Relaxed structures: R-3m RbLaSe2(10-11) on F-43m InP(110)

4 cells of RbLaSe2(10-11) on 6 of InP(110), with [01-1-1] along [1-10]; the film is strained by +4.0% and −0.5% in the plane and −0.6% along its normal. The learned potential PET-MAD placed the film on the substrate, for up to three pairs of terminations. DFT then relaxed up to 6 Å on each side of the interface, with the rest of the substrate held and the rest of the film rigid, and the same atoms of each slab alone.

The interface (66 In, 20 La, 66 P, 20 Rb and 40 Se atoms), relaxed in r2SCAN+rVV10:
212
Lattice="-8.3241 0 0 -4.162 -17.658 0 0 0 56" pbc="T T F"
P -10.407 -13.423 7.395
P -6.245 -13.423 7.395
P -6.245 -7.537 7.395
P -2.083 -7.537 7.395
P -6.245 -1.651 7.395
P -2.083 -1.651 7.395
In -8.327 -12.19 8.056
In -4.165 -12.19 8.056
In -8.327 -6.304 8.056
In -4.165 -6.304 8.056
In -8.327 -0.418 8.056
In -4.165 -0.418 8.056
In -10.403 -14.728 9.615
In -6.24 -14.728 9.615
In -10.403 -8.842 9.615
In -6.24 -8.842 9.615
In -6.24 -2.956 9.615
In -2.079 -2.956 9.615
P -8.322 -16.192 9.715
P -4.16 -16.192 9.715
P -8.322 -10.306 9.715
P -4.16 -10.306 9.715
P -8.322 -4.42 9.715
P -4.16 -4.42 9.715
P -10.404 -13.275 11.749
P -6.242 -13.275 11.749
P -6.242 -7.389 11.749
P -2.08 -7.389 11.749
P -6.242 -1.503 11.749
P -2.08 -1.503 11.749
In -8.322 -11.793 11.809
In -4.16 -11.793 11.809
In -8.322 -5.907 11.809
In -4.16 -5.907 11.809
In -8.322 -0.021 11.809
In -4.16 -0.021 11.809
P -8.324 -16.186 13.855
P -4.162 -16.186 13.855
In -10.405 -14.715 13.855
In -6.243 -14.715 13.855
P -8.324 -10.3 13.855
P -4.162 -10.3 13.855
In -6.243 -8.829 13.855
In -2.081 -8.829 13.855
P -8.324 -4.415 13.855
P -4.162 -4.415 13.855
In -6.243 -2.943 13.855
In -2.081 -2.943 13.855
P -10.405 -13.243 15.936
P -6.243 -13.243 15.936
In -8.324 -11.772 15.936
In -4.162 -11.772 15.936
P -6.243 -7.357 15.936
P -2.081 -7.357 15.936
In -8.324 -5.886 15.936
In -4.162 -5.886 15.936
P -6.243 -1.472 15.936
P -2.081 -1.472 15.936
In -4.162 0 15.936
In 0 0 15.936
P -8.324 -16.186 18.017
P -4.162 -16.186 18.017
In -10.405 -14.715 18.017
In -6.243 -14.715 18.017
P -8.324 -10.3 18.017
P -4.162 -10.3 18.017
In -6.243 -8.829 18.017
In -2.081 -8.829 18.017
P -8.324 -4.415 18.017
P -4.162 -4.415 18.017
In -6.243 -2.943 18.017
In -2.081 -2.943 18.017
P -10.405 -13.243 20.098
P -6.243 -13.243 20.098
In -8.324 -11.772 20.098
In -4.162 -11.772 20.098
P -6.243 -7.357 20.098
P -2.081 -7.357 20.098
In -8.324 -5.886 20.098
In -4.162 -5.886 20.098
P -6.243 -1.472 20.098
P -2.081 -1.472 20.098
In -4.162 0 20.098
In 0 0 20.098
P -8.324 -16.186 22.179
P -4.162 -16.186 22.179
In -10.405 -14.715 22.179
In -6.243 -14.715 22.179
P -8.324 -10.3 22.179
P -4.162 -10.3 22.179
In -6.243 -8.829 22.179
In -2.081 -8.829 22.179
P -8.324 -4.415 22.179
P -4.162 -4.415 22.179
In -6.243 -2.943 22.179
In -2.081 -2.943 22.179
In -4.16 -11.784 24.25
In -8.313 -5.912 24.209
In -4.145 -5.924 24.247
P -6.232 -1.486 24.232
P -2.096 -1.45 24.247
In -8.301 -0.054 24.179
In -4.178 0 24.24
P -10.393 -13.251 24.29
P -6.266 -13.222 24.253
In -8.35 -11.723 24.337
P -6.235 -7.404 24.271
P -2.064 -7.438 24.361
P -4.037 -16.179 26.183
In -6.167 -14.838 26.221
P -8.369 -4.259 26.194
P -4.211 -4.331 26.237
P -8.272 -16.235 26.336
In -10.288 -14.688 26.428
P -4.245 -10.357 26.412
In -6.349 -8.845 26.41
In -2.153 -2.866 26.374
In -6.233 -2.817 26.406
In -2.159 -8.912 26.539
P -8.355 -10.439 26.606
In -8.642 -6.285 27.606
In -4.013 -12.326 27.985
In -8.266 -0.264 27.954
In -4.429 -5.787 28.269
P -6.508 -7.287 28.389
In -4.107 -0.105 28.374
P -5.978 -13.788 28.489
In -8.07 -12.368 28.469
P -2.377 -7.298 28.61
P -1.985 -1.578 28.572
P -6.224 -1.509 28.595
P -10.309 -13.564 28.737
Rb -7.68 -4.093 30.007
Rb -8.555 -9.139 30.205
Se -4.355 -4.018 30.335
Se -8.087 -16.704 30.773
Se -7.161 -11.936 31.032
Se -5.702 -7.866 31.361
La -5.933 -14.776 31.597
La -2.668 -1.688 31.612
La -3.407 -6.297 31.911
La -4.756 -10.452 32.027
Se -4.684 -17.495 32.538
Se -3.649 -13.167 32.683
Se -1.29 -4.248 32.756
Se -2.27 -8.915 32.877
Rb -10.043 -16 33.361
Rb -6.717 -2.711 33.517
Rb -8.952 -11.811 33.74
Rb -7.725 -7.194 33.8
Se -6.946 -14.635 34.43
Se -3.772 -1.376 34.403
Se -4.728 -5.745 34.543
Se -5.881 -10.228 34.678
La -5.698 -17.241 35.42
La -4.658 -12.884 35.512
La -2.528 -3.976 35.502
La -3.576 -8.425 35.564
Se -11.747 -15.462 36.484
Se -10.707 -11.048 36.484
Se -9.666 -6.633 36.484
Se -8.626 -2.219 36.484
Rb -8.768 -14.002 37.384
Rb -7.728 -9.588 37.384
Rb -6.687 -5.173 37.384
Rb -5.647 -0.759 37.384
Se -6.824 -16.956 38.282
Se -5.784 -12.541 38.282
Se -4.743 -8.127 38.282
Se -3.703 -3.712 38.282
La -4.564 -15.19 39.27
La -3.524 -10.775 39.27
La -2.483 -6.36 39.27
La -1.443 -1.946 39.27
Se -10.624 -13.425 40.257
Se -9.583 -9.011 40.257
Se -8.543 -4.596 40.257
Se -7.502 -0.182 40.257
Rb -8.685 -16.38 41.157
Rb -7.645 -11.966 41.157
Rb -6.604 -7.551 41.157
Rb -5.564 -3.137 41.157
Se -5.701 -14.919 42.056
Se -4.66 -10.505 42.056
Se -3.62 -6.09 42.056
Se -2.579 -1.675 42.056
La -4.481 -17.567 43.044
La -3.441 -13.153 43.044
La -2.4 -8.738 43.044
La -1.36 -4.324 43.044
Se -10.478 -15.805 43.95
Se -9.434 -11.374 43.95
Se -8.397 -6.976 43.95
Se -7.353 -2.545 43.95
Rb -7.462 -14.279 44.973
Rb -6.444 -9.979 45.031
Rb -5.381 -5.45 44.973
Rb -4.363 -1.15 45.031
Se -4.455 -12.851 45.822
Se -2.374 -4.021 45.822
Se -5.575 -17.285 45.86
Se -3.494 -8.456 45.86
La -11.509 -15.516 46.642
La -9.428 -6.687 46.642
La -10.38 -11.174 46.686
La -8.299 -2.345 46.686
Se -9.462 -13.738 47.729
Se -7.381 -4.909 47.729
Se -8.479 -9.22 47.765
Se -6.398 -0.391 47.765
Rb -7.751 -16.489 48.626
Rb -5.67 -7.66 48.626

The strained slab of R-3m RbLaSe2(10-11) alone (20 La, 20 Rb and 40 Se atoms), relaxed in r2SCAN+rVV10:
80
Lattice="-8.3241 0 0 -4.162 -17.658 0 0 0 32" pbc="T T F"
Rb -8.611 -9.512 6.622
Rb -6.531 -0.683 6.622
Se -7.893 -16.785 7.512
Se -5.812 -7.956 7.512
Se -6.903 -12.259 7.551
Se -4.824 -3.43 7.553
La -5.972 -14.838 8.58
La -4.851 -10.484 8.642
La -3.892 -6.009 8.581
La -2.771 -1.655 8.642
Se -4.53 -17.546 9.386
Se -2.449 -8.716 9.386
Se -3.582 -13.154 9.457
Se -1.502 -4.324 9.456
Rb -9.927 -15.991 10.225
Rb -7.848 -7.155 10.221
Rb -8.904 -11.709 10.296
Rb -6.824 -2.877 10.297
Se -6.936 -14.627 11.32
Se -5.888 -10.188 11.339
Se -4.855 -5.798 11.321
Se -3.808 -1.359 11.339
La -5.64 -17.265 12.238
La -4.621 -12.852 12.248
La -3.558 -8.436 12.238
La -2.54 -4.024 12.249
Se -11.735 -15.476 13.221
Se -10.695 -11.062 13.221
Se -9.655 -6.647 13.221
Se -8.614 -2.232 13.221
Rb -8.757 -14.016 14.121
Rb -7.716 -9.602 14.121
Rb -6.676 -5.187 14.121
Rb -5.635 -0.773 14.121
Se -6.812 -16.97 15.02
Se -5.772 -12.555 15.02
Se -4.731 -8.141 15.02
Se -3.691 -3.726 15.02
La -4.553 -15.203 16.008
La -3.512 -10.789 16.008
La -2.472 -6.374 16.008
La -1.431 -1.96 16.008
Se -10.612 -13.439 16.994
Se -9.572 -9.025 16.994
Se -8.531 -4.61 16.994
Se -7.49 -0.196 16.994
Rb -8.674 -16.394 17.894
Rb -7.633 -11.98 17.894
Rb -6.592 -7.565 17.894
Rb -5.552 -3.151 17.894
Se -5.689 -14.933 18.793
Se -4.648 -10.518 18.793
Se -3.608 -6.104 18.793
Se -2.567 -1.689 18.793
La -4.47 -17.581 19.781
La -3.429 -13.167 19.781
La -2.389 -8.752 19.781
La -1.348 -4.338 19.781
Se -10.466 -15.819 20.687
Se -9.422 -11.387 20.687
Se -8.385 -6.99 20.687
Se -7.341 -2.558 20.687
Rb -7.45 -14.293 21.71
Rb -5.369 -5.463 21.71
Rb -6.432 -9.992 21.768
Rb -4.351 -1.163 21.768
Se -5.563 -17.299 22.597
Se -4.443 -12.864 22.559
Se -3.482 -8.47 22.597
Se -2.362 -4.035 22.559
La -11.497 -15.53 23.38
La -10.368 -11.188 23.424
La -9.416 -6.701 23.38
La -8.287 -2.359 23.424
Se -9.45 -13.752 24.466
Se -8.468 -9.233 24.502
Se -7.369 -4.923 24.466
Se -6.387 -0.404 24.502
Rb -7.739 -16.503 25.363
Rb -5.659 -7.674 25.363
